Relaxed structures: PdIn2

In PdIn2, a fraction x of the In atoms was replaced by Pb. Every composition used one cell of 6 atoms with 4 of these sites, and the atoms and the lattice relaxed.

PdIn2 (I4/mcm), relaxed in LDA (VASP):
{"group": "I4/mcm", "cell": {"a": 6.477, "c": 5.566}, "sites": [["In", "8h", 0.165, 0.335, 0.5], ["Pd", "4a", 0, 0, 0.25]]}

PdIn2 (I4/mcm), relaxed in LAK (VASP):
{"group": "I4/mcm", "cell": {"a": 6.74, "c": 5.904}, "sites": [["In", "8h", 0.1691, 0.3309, 0.5], ["Pd", "4a", 0, 0, 0.25]]}

PdIn2 (I4/mcm), relaxed in OFR2 (VASP):
{"group": "I4/mcm", "cell": {"a": 6.536, "c": 5.644}, "sites": [["In", "8h", 0.1657, 0.3343, 0.5], ["Pd", "4a", 0, 0, 0.25]]}

Pd2In3Pb (Fmm2), relaxed in PBEsol (our DFT code):
{"group": "Fmm2", "cell": {"a": 5.705, "b": 9.374, "c": 9.265}, "sites": [["In", "4a", 0, 0, 0.8257], ["In", "8c", 0, 0.1642, 0.5031], ["Pb", "4a", 0, 0, 0.1521], ["Pd", "8b", 0.25, 0.25, 0.258]]}

Pd2In3Pb (Fmm2), relaxed in LDA (VASP):
{"group": "Fmm2", "cell": {"a": 5.66, "b": 9.274, "c": 9.182}, "sites": [["In", "4a", 0, 0, 0.8263], ["In", "8c", 0, 0.1637, 0.5031], ["Pb", "4a", 0, 0, 0.1523], ["Pd", "8b", 0.25, 0.25, 0.2576]]}

PdInPb (Ima2), relaxed in PBEsol (our DFT code):
{"group": "Ima2", "cell": {"a": 5.702, "b": 6.735, "c": 6.645}, "sites": [["In", "4b", 0.25, 0.6767, 0.4173], ["Pb", "4b", 0.25, 0.1513, 0.597], ["Pd", "4a", 0, 0, 0.2357]]}

PdInPb (Ima2), relaxed in LDA (VASP):
{"group": "Ima2", "cell": {"a": 5.651, "b": 6.662, "c": 6.594}, "sites": [["In", "4b", 0.25, 0.6754, 0.4167], ["Pb", "4b", 0.25, 0.152, 0.5967], ["Pd", "4a", 0, 0, 0.2366]]}

PdInPb (Ima2), relaxed in LAK (VASP):
{"group": "Ima2", "cell": {"a": 5.985, "b": 7.026, "c": 6.85}, "sites": [["In", "4b", 0.25, 0.684, 0.4181], ["Pb", "4b", 0.25, 0.1523, 0.6002], ["Pd", "4a", 0, 0, 0.2317]]}

PdInPb (Ima2), relaxed in OFR2 (VASP):
{"group": "Ima2", "cell": {"a": 5.731, "b": 6.733, "c": 6.646}, "sites": [["In", "4b", 0.25, 0.677, 0.4175], ["Pb", "4b", 0.25, 0.1511, 0.5973], ["Pd", "4a", 0, 0, 0.2352]]}

PdInPb (Ima2), relaxed in HSE06 (our DFT code):
{"group": "Ima2", "cell": {"a": 5.799, "b": 6.751, "c": 6.679}, "sites": [["In", "4b", 0.25, 0.6786, 0.4187], ["Pb", "4b", 0.25, 0.152, 0.5968], ["Pd", "4a", 0, 0, 0.2345]]}

Pd2InPb3 (Fmm2), relaxed in LDA (VASP):
{"group": "Fmm2", "cell": {"a": 5.725, "b": 9.412, "c": 9.582}, "sites": [["In", "4a", 0, 0, 0.6702], ["Pb", "4a", 0, 0, 0.3443], ["Pb", "8c", 0, 0.1636, 0.9981], ["Pd", "8b", 0.25, 0.25, 0.2446]]}

PdPb2 (I4/mcm), relaxed in r2SCAN (our DFT code):
{"group": "I4/mcm", "cell": {"a": 6.936, "c": 5.896}, "sites": [["Pb", "8h", 0.1635, 0.3365, 0.5], ["Pd", "4a", 0, 0, 0.25]]}

PdPb2 (I4/mcm), relaxed in LDA (VASP):
{"group": "I4/mcm", "cell": {"a": 6.811, "c": 5.764}, "sites": [["Pb", "8h", 0.1629, 0.3371, 0.5], ["Pd", "4a", 0, 0, 0.25]]}

PdPb2 (I4/mcm), relaxed in OFR2 (VASP):
{"group": "I4/mcm", "cell": {"a": 6.882, "c": 5.831}, "sites": [["Pb", "8h", 0.1628, 0.3372, 0.5], ["Pd", "4a", 0, 0, 0.25]]}

PdPb2 (I4/mcm), relaxed in HSE06 (our DFT code):
{"group": "I4/mcm", "cell": {"a": 6.926, "c": 5.871}, "sites": [["Pb", "8h", 0.1631, 0.3369, 0.5], ["Pd", "4a", 0, 0, 0.25]]}
